Relaxed structures from a DFT study of the etch step (*O)SiF3 + HF(g) + HF(g) → *OH + HF(g) + SiF4(g) (HF breaking the last Si-O back bond, with a second HF as the proton's relay; once the site has reacted with 2 HF) on amorphous SiO2 with 4.1 OH per nm²

They can include metastable forms and reference structures, such as a clean host or a free molecule. Learned potentials proposed many of the starting structures, and made any amorphous part.

A slab (F5H15O59Si29), relaxed in r2SCAN+rVV10 with the first 34 atoms held:
108
Lattice="12.0481 0 0 -0.1842 12.0409 0 0 0 27.5" pbc="T T F"
H 6.495 8.504 6
H 1.397 2.37 6.221
H 5.891 4.253 6.189
H 11.44 11.547 6.235
O 0.269 11.591 6.618
O 0.771 2.226 6.933
O 8.161 3.645 7.092
H 10.633 4.226 7.212
Si 6.606 3.958 7.436
Si 6.571 8.685 7.449
Si 0.771 0.764 7.654
O 7.192 10.182 7.743
H 2.94 4.14 7.884
Si 9.444 3.98 8.027
O 5.941 2.668 8.148
O 7.549 7.546 8.092
O 5.076 8.57 8.086
O 2.237 0.405 8.21
O 6.488 5.182 8.481
O 9.145 0.083 8.704
O 11.695 0.874 8.784
O 9.067 5.368 8.81
O 3.884 10.753 8.875
O 9.703 2.679 8.951
Si 7.654 6.183 8.968
Si 7.948 10.878 9
Si 3.326 0.06 9.347
Si 10.2 1.178 9.301
Si 4.285 9.267 9.312
O 8.806 9.659 9.647
O 2.968 8.441 9.835
O 6.863 11.426 10.101
O 5.329 9.28 10.562
O 2.308 11.819 10.685
Si 2.983 4.287 9.342
O 2.882 5.874 9.527
O 4.453 1.177 9.651
Si 5.344 2.525 9.658
O 4.379 3.773 9.97
O 1.811 3.538 10.174
O 7.314 6.45 10.519
Si 2.895 7.038 10.615
O 6.492 2.603 10.805
O 10.297 1.056 10.905
Si 9.192 9.471 11.215
O 11.667 3.219 11.438
O 1.53 6.976 11.464
O 4.246 6.986 11.517
O 10.663 10.013 11.536
O 8.982 3.169 11.727
Si 1.218 3.28 11.662
O 9.065 7.926 11.684
Si 7.083 11.466 11.715
Si 10.388 2.354 11.882
Si 5.029 8.371 11.898
Si 7.561 2.423 12.003
Si 7.7 7.059 11.955
O 7.911 0.847 12.092
O 8.145 10.32 12.092
Si 1.992 0.247 12.153
O 1.859 1.885 12.241
H 10.812 6.76 12.194
O 11.32 5.997 12.508
O 6.469 7.976 12.51
O 0.355 11.675 12.463
O 1.475 4.587 12.636
Si 0.895 6.12 12.678
O 5.84 11.274 12.73
O 3.992 9.173 12.824
Si 11.309 10.59 12.906
O 8.015 5.926 13.044
O 2.806 11.589 13.226
O 10.653 1.913 13.4
O 7.077 2.801 13.502
O -0.139 9.274 13.629
H 10.453 5.418 13.943
Si 3.358 10.208 13.894
O 10.23 11.344 13.865
O 1.206 6.98 14.023
Si 5.92 11.268 14.388
Si 10.265 0.8 14.507
Si 8.45 6.147 14.613
Si 0.896 8.481 14.586
O 9.881 5.32 14.736
O 2.221 9.393 14.692
O 8.768 7.722 14.821
H 8.038 10.671 14.814
O 6.181 0.752 14.902
O 8.725 1.093 14.917
Si 7.313 1.902 14.853
O 7.14 10.338 14.922
O 4.542 10.618 14.909
H 8.061 8.345 15.033
H 10.303 4.374 15.672
O 7.393 5.618 15.678
O 11.272 0.86 15.758
H 7.194 4.667 15.78
O 0.25 8.313 16.049
O 7.17 2.952 16.067
H 11.352 1.714 16.198
F 10.601 3.655 16.318
F 10.117 9.668 16.54
H 7.685 2.818 16.889
Si 11.106 8.575 17.076
F 10.32 7.25 17.349
H 9.611 3.262 17.449
F 8.931 2.903 18.01
F 11.689 9.077 18.436

A slab (F5H15O59Si29), relaxed in r2SCAN+rVV10 with the first 34 atoms held:
108
Lattice="12.0481 0 0 -0.1842 12.0409 0 0 0 27.5" pbc="T T F"
H 6.495 8.504 6
H 1.397 2.37 6.221
H 5.891 4.253 6.189
H 11.44 11.547 6.235
O 0.269 11.591 6.618
O 0.771 2.226 6.933
O 8.161 3.645 7.092
H 10.633 4.226 7.212
Si 6.606 3.958 7.436
Si 6.571 8.685 7.449
Si 0.771 0.764 7.654
O 7.192 10.182 7.743
H 2.94 4.14 7.884
Si 9.444 3.98 8.027
O 5.941 2.668 8.148
O 7.549 7.546 8.092
O 5.076 8.57 8.086
O 2.237 0.405 8.21
O 6.488 5.182 8.481
O 9.145 0.083 8.704
O 11.695 0.874 8.784
O 9.067 5.368 8.81
O 3.884 10.753 8.875
O 9.703 2.679 8.951
Si 7.654 6.183 8.968
Si 7.948 10.878 9
Si 3.326 0.06 9.347
Si 10.2 1.178 9.301
Si 4.285 9.267 9.312
O 8.806 9.659 9.647
O 2.968 8.441 9.835
O 6.863 11.426 10.101
O 5.329 9.28 10.562
O 2.308 11.819 10.685
Si 2.978 4.284 9.342
O 2.877 5.872 9.527
O 4.453 1.177 9.65
Si 5.342 2.525 9.657
O 4.374 3.771 9.969
O 1.804 3.537 10.174
O 7.319 6.436 10.528
Si 2.902 7.037 10.612
O 6.492 2.607 10.797
O 10.3 1.058 10.905
Si 9.191 9.472 11.215
O 11.665 3.217 11.453
O 1.545 6.986 11.471
O 4.258 6.982 11.508
O 10.661 10.013 11.536
O 8.979 3.172 11.719
Si 1.217 3.279 11.664
O 9.061 7.923 11.682
Si 7.083 11.463 11.717
Si 10.382 2.354 11.887
Si 5.023 8.374 11.895
Si 7.559 2.422 11.997
Si 7.691 7.066 11.959
O 7.911 0.847 12.076
H 10.837 6.775 12.144
O 8.143 10.316 12.091
Si 1.991 0.247 12.152
O 1.863 1.886 12.242
O 11.33 6.009 12.474
O 6.465 7.989 12.51
O 0.353 11.678 12.453
O 1.479 4.589 12.634
Si 0.904 6.123 12.673
O 5.841 11.265 12.735
O 3.974 9.166 12.815
Si 11.309 10.596 12.905
O 7.984 5.968 13.098
O 2.799 11.585 13.228
O 10.628 1.917 13.409
O 7.068 2.798 13.489
O -0.135 9.274 13.617
H 10.538 5.527 13.92
Si 3.349 10.202 13.891
O 10.248 11.35 13.874
O 1.193 6.973 14.028
Si 5.907 11.275 14.395
Si 10.228 0.8 14.512
Si 8.542 6.246 14.608
Si 0.887 8.479 14.583
O 9.976 5.443 14.725
O 2.216 9.384 14.694
O 8.852 7.825 14.785
O 6.146 0.757 14.907
O 8.672 1.044 14.88
Si 7.282 1.91 14.859
H 8.145 8.482 14.874
O 7.141 10.362 14.937
O 4.536 10.6 14.902
H 7.979 10.822 15.065
H 10.251 4.366 15.664
O 7.527 5.622 15.7
O 11.194 0.894 15.794
H 7.13 3.839 15.933
O 0.23 8.319 16.043
O 7.172 2.886 16.117
H 11.157 1.723 16.285
F 10.336 3.667 16.362
F 10.152 9.764 16.55
H 7.848 5.609 16.624
Si 11.105 8.633 17.076
F 10.264 7.342 17.356
H 9.335 4.306 17.508
F 8.733 4.877 17.962
F 11.716 9.112 18.432

A slab (F5H15O59Si29), relaxed in r2SCAN+rVV10 with the first 34 atoms held:
108
Lattice="12.0481 0 0 -0.1842 12.0409 0 0 0 27.5" pbc="T T F"
H 6.495 8.504 6
H 1.397 2.37 6.221
H 5.891 4.253 6.189
H 11.44 11.547 6.235
O 0.269 11.591 6.618
O 0.771 2.226 6.933
O 8.161 3.645 7.092
H 10.633 4.226 7.212
Si 6.606 3.958 7.436
Si 6.571 8.685 7.449
Si 0.771 0.764 7.654
O 7.192 10.182 7.743
H 2.94 4.14 7.884
Si 9.444 3.98 8.027
O 5.941 2.668 8.148
O 7.549 7.546 8.092
O 5.076 8.57 8.086
O 2.237 0.405 8.21
O 6.488 5.182 8.481
O 9.145 0.083 8.704
O 11.695 0.874 8.784
O 9.067 5.368 8.81
O 3.884 10.753 8.875
O 9.703 2.679 8.951
Si 7.654 6.183 8.968
Si 7.948 10.878 9
Si 3.326 0.06 9.347
Si 10.2 1.178 9.301
Si 4.285 9.267 9.312
O 8.806 9.659 9.647
O 2.968 8.441 9.835
O 6.863 11.426 10.101
O 5.329 9.28 10.562
O 2.308 11.819 10.685
Si 2.975 4.277 9.341
O 2.86 5.862 9.538
O 4.457 1.176 9.655
Si 5.347 2.526 9.659
O 4.37 3.766 9.974
O 1.795 3.503 10.149
O 7.319 6.411 10.531
Si 2.885 7.037 10.615
O 6.515 2.625 10.784
O 10.346 1.078 10.904
Si 9.176 9.471 11.222
O 11.673 3.288 11.503
O 1.526 6.972 11.476
O 4.235 6.987 11.517
O 10.645 10.016 11.553
O 9.017 3.185 11.741
Si 1.25 3.273 11.661
O 9.025 7.939 11.671
Si 7.087 11.493 11.711
Si 10.412 2.351 11.906
Si 5.024 8.368 11.894
O 7.952 0.868 12.038
Si 7.581 2.439 11.989
H 11.011 5.304 12.004
Si 7.697 7.057 11.959
O 8.129 10.333 12.098
Si 1.979 0.231 12.152
O 1.847 1.868 12.235
O 6.452 7.959 12.511
O 0.342 11.666 12.464
O 1.596 4.579 12.599
O 11.367 5.954 12.621
Si 0.946 6.087 12.697
O 5.835 11.355 12.726
O 4.007 9.186 12.826
Si 11.301 10.578 12.919
O 8.024 5.966 13.101
O 2.791 11.583 13.228
O 10.689 1.884 13.41
O 7.073 2.808 13.471
O -0.122 9.281 13.653
Si 3.367 10.214 13.896
O 10.23 11.32 13.9
O 1.207 6.963 14.035
H 10.548 5.819 14.135
Si 5.902 11.34 14.386
Si 10.243 0.795 14.518
Si 8.436 6.366 14.634
Si 0.915 8.471 14.586
H 8.018 10.668 14.648
O 2.244 9.378 14.697
O 8.688 1.07 14.843
O 8.546 7.968 14.793
O 6.157 0.808 14.931
Si 7.307 1.95 14.861
O 9.944 5.765 14.907
H 7.783 8.553 14.907
O 7.125 10.394 14.892
O 4.539 10.656 14.906
O 7.41 5.66 15.671
O 11.207 1.002 15.783
H 7.235 3.902 15.929
O 7.241 2.942 16.103
O 0.281 8.285 16.057
H 10.495 5.918 16.286
H 11.396 0.279 16.387
H 7.552 5.925 16.605
F 11.857 10.586 17.137
F 10.694 6.067 17.237
F 10.054 8.844 17.252
Si 11.604 9.026 17.266
H 9.272 6.253 17.892
F 8.341 6.337 18.076
F 0.129 8.558 18.636

A slab (F5H15O59Si29), relaxed in r2SCAN+rVV10 with the first 34 atoms held:
108
Lattice="12.0481 0 0 -0.1842 12.0409 0 0 0 27.5" pbc="T T F"
H 6.495 8.504 6
H 1.397 2.37 6.221
H 5.891 4.253 6.189
H 11.44 11.547 6.235
O 0.269 11.591 6.618
O 0.771 2.226 6.933
O 8.161 3.645 7.092
H 10.633 4.226 7.212
Si 6.606 3.958 7.436
Si 6.571 8.685 7.449
Si 0.771 0.764 7.654
O 7.192 10.182 7.743
H 2.94 4.14 7.884
Si 9.444 3.98 8.027
O 5.941 2.668 8.148
O 7.549 7.546 8.092
O 5.076 8.57 8.086
O 2.237 0.405 8.21
O 6.488 5.182 8.481
O 9.145 0.083 8.704
O 11.695 0.874 8.784
O 9.067 5.368 8.81
O 3.884 10.753 8.875
O 9.703 2.679 8.951
Si 7.654 6.183 8.968
Si 7.948 10.878 9
Si 3.326 0.06 9.347
Si 10.2 1.178 9.301
Si 4.285 9.267 9.312
O 8.806 9.659 9.647
O 2.968 8.441 9.835
O 6.863 11.426 10.101
O 5.329 9.28 10.562
O 2.308 11.819 10.685
Si 2.983 4.282 9.342
O 2.884 5.87 9.527
O 4.455 1.176 9.652
Si 5.348 2.523 9.66
O 4.38 3.77 9.971
O 1.811 3.532 10.173
O 7.32 6.429 10.53
Si 2.899 7.036 10.611
O 6.502 2.606 10.799
O 10.308 1.058 10.905
Si 9.19 9.47 11.213
O 11.674 3.216 11.456
O 1.539 6.983 11.464
O 4.251 6.985 11.513
O 10.666 10 11.519
O 8.995 3.167 11.734
Si 1.225 3.277 11.666
O 9.061 7.923 11.678
Si 7.084 11.468 11.717
Si 10.398 2.347 11.896
Si 5.022 8.375 11.896
Si 7.572 2.419 11.999
Si 7.694 7.066 11.957
O 7.927 0.845 12.068
H 10.851 6.756 12.106
O 8.135 10.31 12.09
Si 1.988 0.245 12.152
O 1.865 1.882 12.242
O 11.334 6.007 12.483
O 6.464 7.985 12.508
O 0.352 11.67 12.453
O 1.494 4.589 12.63
Si 0.909 6.117 12.674
O 5.839 11.296 12.736
O 3.988 9.173 12.824
Si 11.31 10.578 12.891
O 8.005 5.988 13.111
O 2.798 11.585 13.226
O 10.662 1.894 13.412
O 7.082 2.792 13.492
O -0.132 9.263 13.611
O 10.216 11.32 13.834
Si 3.348 10.207 13.894
H 10.518 5.678 13.969
O 1.208 6.97 14.024
Si 5.897 11.303 14.396
Si 10.239 0.772 14.493
Si 8.508 6.354 14.624
Si 0.891 8.471 14.583
O 2.216 9.385 14.693
O 9.979 5.664 14.791
O 8.662 7.949 14.811
H 7.927 8.584 14.808
O 6.155 0.776 14.93
O 8.682 1.016 14.862
Si 7.31 1.913 14.866
O 7.126 10.371 14.926
O 4.531 10.623 14.907
H 7.989 10.8 14.95
O 7.5 5.662 15.703
O 11.227 0.935 15.75
H 7.284 3.851 15.973
H 10.65 5.02 15.999
O 0.233 8.305 16.035
O 7.244 2.893 16.124
H 11.174 0.3 16.468
H 7.414 6.101 16.554
F 11.113 4.613 16.745
F 10.495 10.017 16.713
Si 11.229 8.682 17.169
F 10.086 7.626 17.354
H 11.919 5.681 17.586
F 0.32 6.39 18.026
F 11.9 9.037 18.53

A slab (H14O59Si28), relaxed in r2SCAN+rVV10 with the first 34 atoms held:
101
Lattice="12.0481 0 0 -0.1842 12.0409 0 0 0 27.5" pbc="T T F"
H 6.495 8.504 6
H 1.397 2.37 6.221
H 5.891 4.253 6.189
H 11.44 11.547 6.235
O 0.269 11.591 6.618
O 0.771 2.226 6.933
O 8.161 3.645 7.092
H 10.633 4.226 7.212
Si 6.606 3.958 7.436
Si 6.571 8.685 7.449
Si 0.771 0.764 7.654
O 7.192 10.182 7.743
H 2.94 4.14 7.884
Si 9.444 3.98 8.027
O 5.941 2.668 8.148
O 7.549 7.546 8.092
O 5.076 8.57 8.086
O 2.237 0.405 8.21
O 6.488 5.182 8.481
O 9.145 0.083 8.704
O 11.695 0.874 8.784
O 9.067 5.368 8.81
O 3.884 10.753 8.875
O 9.703 2.679 8.951
Si 7.654 6.183 8.968
Si 7.948 10.878 9
Si 3.326 0.06 9.347
Si 10.2 1.178 9.301
Si 4.285 9.267 9.312
O 8.806 9.659 9.647
O 2.968 8.441 9.835
O 6.863 11.426 10.101
O 5.329 9.28 10.562
O 2.308 11.819 10.685
Si 2.984 4.284 9.341
O 2.894 5.873 9.52
O 4.457 1.175 9.653
Si 5.347 2.524 9.66
O 4.379 3.769 9.972
O 1.81 3.534 10.169
O 7.324 6.442 10.527
Si 2.892 7.035 10.609
O 6.499 2.611 10.802
O 10.299 1.054 10.904
Si 9.192 9.481 11.215
O 11.673 3.207 11.448
O 1.524 6.965 11.445
O 4.242 6.987 11.518
O 10.663 10.018 11.531
O 8.992 3.168 11.739
Si 1.224 3.275 11.661
O 9.06 7.939 11.694
Si 7.08 11.473 11.714
Si 10.393 2.346 11.89
Si 5.019 8.374 11.896
Si 7.566 2.426 12.004
Si 7.699 7.07 11.959
O 7.917 0.851 12.076
O 8.139 10.325 12.094
Si 1.993 0.244 12.154
O 1.866 1.881 12.24
H 10.822 6.744 12.185
O 11.326 5.982 12.504
O 6.46 7.982 12.512
O 0.359 11.668 12.465
O 1.491 4.581 12.628
Si 0.896 6.111 12.669
O 5.831 11.297 12.728
O 3.99 9.175 12.829
Si 11.329 10.565 12.905
O 8.018 5.983 13.094
O 2.806 11.588 13.229
O 10.661 1.88 13.403
O 7.075 2.799 13.499
O -0.112 9.239 13.596
Si 3.346 10.205 13.9
O 10.255 11.308 13.88
O 1.23 6.964 14.008
H 10.452 5.524 14.108
Si 5.897 11.294 14.385
Si 10.237 0.767 14.495
Si 8.466 6.262 14.648
Si 0.902 8.459 14.6
O 2.221 9.387 14.705
H 7.864 8.496 14.847
H 8.008 10.723 14.818
O 6.157 0.766 14.922
O 8.686 1.03 14.858
Si 7.304 1.91 14.866
O 9.891 5.55 14.902
O 8.584 7.852 14.932
O 7.122 10.352 14.907
O 4.534 10.618 14.91
O 7.403 5.543 15.666
O 11.19 0.835 15.794
H 7.286 3.825 16.014
O 7.24 2.86 16.146
H 6.741 6.095 16.087
O 0.3 8.325 16.086
H 11.574 7.769 16.209
H 11.115 1.583 16.388

A slab (H14O59Si28), relaxed in r2SCAN+rVV10 with the first 34 atoms held:
101
Lattice="12.0481 0 0 -0.1842 12.0409 0 0 0 27.5" pbc="T T F"
H 6.495 8.504 6
H 1.397 2.37 6.221
H 5.891 4.253 6.189
H 11.44 11.547 6.235
O 0.269 11.591 6.618
O 0.771 2.226 6.933
O 8.161 3.645 7.092
H 10.633 4.226 7.212
Si 6.606 3.958 7.436
Si 6.571 8.685 7.449
Si 0.771 0.764 7.654
O 7.192 10.182 7.743
H 2.94 4.14 7.884
Si 9.444 3.98 8.027
O 5.941 2.668 8.148
O 7.549 7.546 8.092
O 5.076 8.57 8.086
O 2.237 0.405 8.21
O 6.488 5.182 8.481
O 9.145 0.083 8.704
O 11.695 0.874 8.784
O 9.067 5.368 8.81
O 3.884 10.753 8.875
O 9.703 2.679 8.951
Si 7.654 6.183 8.968
Si 7.948 10.878 9
Si 3.326 0.06 9.347
Si 10.2 1.178 9.301
Si 4.285 9.267 9.312
O 8.806 9.659 9.647
O 2.968 8.441 9.835
O 6.863 11.426 10.101
O 5.329 9.28 10.562
O 2.308 11.819 10.685
Si 2.99 4.286 9.339
O 2.915 5.875 9.515
O 4.458 1.172 9.653
Si 5.349 2.521 9.658
O 4.379 3.763 9.975
O 1.808 3.546 10.166
O 7.33 6.442 10.528
Si 2.898 7.034 10.607
O 6.511 2.608 10.787
O 10.296 1.045 10.903
Si 9.183 9.484 11.217
O 11.675 3.201 11.449
O 1.522 6.956 11.431
O 4.238 6.994 11.528
O 10.648 10.038 11.533
O 9 3.164 11.744
Si 1.227 3.276 11.656
O 9.061 7.946 11.694
Si 7.071 11.484 11.714
Si 10.398 2.333 11.89
Si 5.031 8.373 11.903
Si 7.566 2.434 12.001
Si 7.714 7.062 11.962
Si 1.983 0.25 12.147
O 7.916 0.857 12.084
O 8.123 10.325 12.101
O 1.88 1.888 12.235
H 10.793 6.751 12.344
O 0.332 11.708 12.446
O 11.328 5.958 12.489
O 6.468 7.956 12.515
O 1.489 4.58 12.63
Si 0.889 6.107 12.653
O 5.819 11.314 12.722
O 4.015 9.178 12.851
Si 11.303 10.612 12.898
O 8.069 5.956 13.066
O 2.769 11.569 13.226
O 10.683 1.872 13.399
O 7.044 2.833 13.476
O -0.114 9.299 13.601
Si 3.353 10.211 13.908
O 10.22 11.333 13.875
H 10.466 4.664 13.954
O 1.236 6.984 13.982
H 7.916 10.323 14.42
Si 5.894 11.32 14.384
Si 10.2 0.791 14.504
Si 8.788 5.917 14.528
Si 0.893 8.477 14.553
O 9.802 4.662 14.655
O 9.467 7.386 14.683
O 2.231 9.37 14.717
O 6.135 0.801 14.905
O 8.674 1.14 14.865
Si 7.264 1.961 14.858
O 7.096 10.385 14.918
O 4.51 10.677 14.922
H 10.143 7.567 15.347
O 7.692 5.599 15.701
O 11.151 0.838 15.81
H 7.043 6.279 15.895
H 7.299 3.863 16.033
O 0.097 8.296 15.962
O 7.112 2.914 16.132
H 11.028 1.565 16.422
H 0.532 7.817 16.67
